Relaxed crystal structures

Li4Mo3O8 (R3m), relaxed in r2SCAN+U:
{"group": "R3m", "cell": {"a": 5.719, "c": 15.138}, "sites": [["Li", "3a", 0, 0, 0], ["Li", "9b", 0.8297, 0.1703, 0.1612], ["Mo", "9b", 0.4821, 0.5179, -0.0034], ["O", "3a", "1/3", "2/3", 0.8992], ["O", "3a", "2/3", "1/3", 0.073], ["O", "9b", 0.1686, 0.8314, 0.0773], ["O", "9b", 0.8315, 0.1685, 0.9293]]}

LiMo2O4 (P2/m), relaxed in r2SCAN+U:
{"group": "P2/m", "cell": {"a": 5.534, "b": 3.038, "c": 5.465, "beta": 113.98}, "sites": [["Li", "1a", 0, 0, 0], ["Mo", "1f", 0, 0.5, 0.5], ["Mo", "1g", 0.5, 0, 0.5], ["O", "2m", 0.2378, 0, 0.7047], ["O", "2n", 0.7742, 0.5, 0.728]]}

Li3Mo4O8 (C2), relaxed in r2SCAN+U:
{"group": "C2", "cell": {"a": 10.766, "b": 6.099, "c": 6.075, "beta": 124.27}, "sites": [["Li", "2a", 0, 0, 0], ["Li", "4c", 0.2341, 0.2859, 0.0014], ["Mo", "2b", 0, 0.0349, 0.5], ["Mo", "2b", 0, 0.5231, 0.5], ["Mo", "4c", 0.2398, 0.2803, 0.4925], ["O", "4c", 0.0033, 0.2623, 0.7443], ["O", "4c", 0.0203, 0.7897, 0.2958], ["O", "4c", 0.2353, 0.0261, 0.7324], ["O", "4c", 0.2417, 0.5335, 0.7398]]}

Li4Mo5O10 (C2), relaxed in r2SCAN+U:
{"group": "C2", "cell": {"a": 5.293, "b": 15.576, "c": 5.237, "beta": 108.23}, "sites": [["Li", "2a", 0, 0.195, 0], ["Li", "2a", 0, 0.4163, 0], ["Li", "2a", 0, 0.6135, 0], ["Li", "2a", 0, 0.8291, 0], ["Mo", "2b", 0, 0.112, 0.5], ["Mo", "2b", 0, 0.3136, 0.5], ["Mo", "2b", 0, 0.5155, 0.5], ["Mo", "2b", 0, 0.7171, 0.5], ["Mo", "2b", 0, 0.9228, 0.5], ["O", "4c", 0.2671, 0.0184, 0.7391], ["O", "4c", 0.2326, 0.2118, 0.7386], ["O", "4c", 0.2234, 0.4161, 0.7255], ["O", "4c", 0.2293, 0.6145, 0.728], ["O", "4c", 0.2279, 0.8212, 0.7321]]}

Li4Mo5O10 (P-1), relaxed in r2SCAN+U:
{"group": "P-1", "cell": {"a": 5.315, "b": 6.152, "c": 6.906, "alpha": 102.45, "beta": 98.23, "gamma": 107.39}, "sites": [["Li", "2i", 0.2044, 0.8741, 0.373], ["Li", "2i", 0.372, 0.3162, 0.8111], ["Mo", "1a", 0, 0, 0], ["Mo", "2i", 0.1941, 0.3902, 0.3849], ["Mo", "2i", 0.3738, 0.7877, 0.7911], ["O", "2i", 0.0902, 0.437, 0.6721], ["O", "2i", 0.0905, 0.9675, 0.7196], ["O", "2i", 0.3038, 0.8838, 0.0935], ["O", "2i", 0.3208, 0.3352, 0.1011], ["O", "2i", 0.4903, 0.7361, 0.5056]]}

NaMo2O4 (P-1), relaxed in r2SCAN+U:
{"group": "P-1", "cell": {"a": 5.848, "b": 6.218, "c": 6.244, "alpha": 61.47, "beta": 74.33, "gamma": 74.55}, "sites": [["Na", "1a", 0, 0, 0], ["Na", "1g", 0, 0.5, 0.5], ["Mo", "2i", 0.4982, 0.2491, 0.7518], ["Mo", "2i", 0.4998, 0.2453, 0.2546], ["O", "2i", 0.2976, 0.1271, 0.6256], ["O", "2i", 0.3098, 0.0962, 0.1187], ["O", "2i", 0.3096, 0.6203, 0.1215], ["O", "2i", 0.3148, 0.5978, 0.615]]}

Mg2Mo3O8 (P63mc), relaxed in r2SCAN+U:
{"group": "P6_3mc", "cell": {"a": 5.764, "c": 9.91}, "sites": [["Mg", "2b", "1/3", "2/3", 0.948], ["Mg", "2b", "1/3", "2/3", 0.5134], ["Mo", "6c", 0.1456, 0.8544, 0.2516], ["O", "2a", 0, 0, 0.3948], ["O", "2b", "1/3", "2/3", 0.1459], ["O", "6c", 0.4873, 0.5127, 0.3679], ["O", "6c", 0.1677, 0.8323, 0.6351]]}

Li4Mo5O10 (P-1), relaxed in r2SCAN:
{"group": "P-1", "cell": {"a": 5.045, "b": 6.208, "c": 6.714, "alpha": 109.32, "beta": 95.86, "gamma": 106.11}, "sites": [["Li", "2i", 0.1993, 0.9002, 0.3781], ["Li", "2i", 0.4099, 0.3097, 0.8122], ["Mo", "1a", 0, 0, 0], ["Mo", "2i", 0.1772, 0.4086, 0.4132], ["Mo", "2i", 0.3389, 0.7778, 0.7799], ["O", "2i", 0.0723, 0.4277, 0.7073], ["O", "2i", 0.0908, 0.9543, 0.6874], ["O", "2i", 0.3298, 0.8792, 0.1012], ["O", "2i", 0.3342, 0.3343, 0.1256], ["O", "2i", 0.5031, 0.7384, 0.5028]]}

Li4Mo5O10 (C2/m), relaxed in r2SCAN+U:
{"group": "C2/m", "cell": {"a": 26.075, "b": 3.146, "c": 6.095, "beta": 125.32}, "sites": [["Li", "4i", 0.1989, 0, -0.0059], ["Li", "4i", 0.4012, 0, -0.0095], ["Mo", "2c", 0, 0, 0.5], ["Mo", "4i", 0.2018, 0, 0.4971], ["Mo", "4i", 0.4018, 0, 0.5176], ["O", "4i", 0.0977, 0, 0.7237], ["O", "4i", 0.3031, 0, 0.754], ["O", "4i", 0.503, 0, 0.7234], ["O", "4i", 0.6995, 0, 0.7313], ["O", "4i", 0.8971, 0, 0.7384]]}

Li4Mo5O10 (P-1), relaxed in r2SCAN+U:
{"group": "P-1", "cell": {"a": 3.049, "b": 5.192, "c": 12.731, "alpha": 100.39, "beta": 95.86, "gamma": 90.29}, "sites": [["Li", "2i", 0.1684, 0.0989, 0.2216], ["Li", "2i", 0.2377, 0.9757, 0.6009], ["Mo", "1a", 0, 0, 0], ["Mo", "2i", 0.238, 0.5313, 0.3984], ["Mo", "2i", 0.3885, 0.4223, 0.8158], ["O", "2i", 0.0743, 0.3371, 0.1063], ["O", "2i", 0.1572, 0.7929, 0.2877], ["O", "2i", 0.2208, 0.2538, 0.5041], ["O", "2i", 0.3059, 0.6851, 0.6988], ["O", "2i", 0.4426, 0.1244, 0.9089]]}
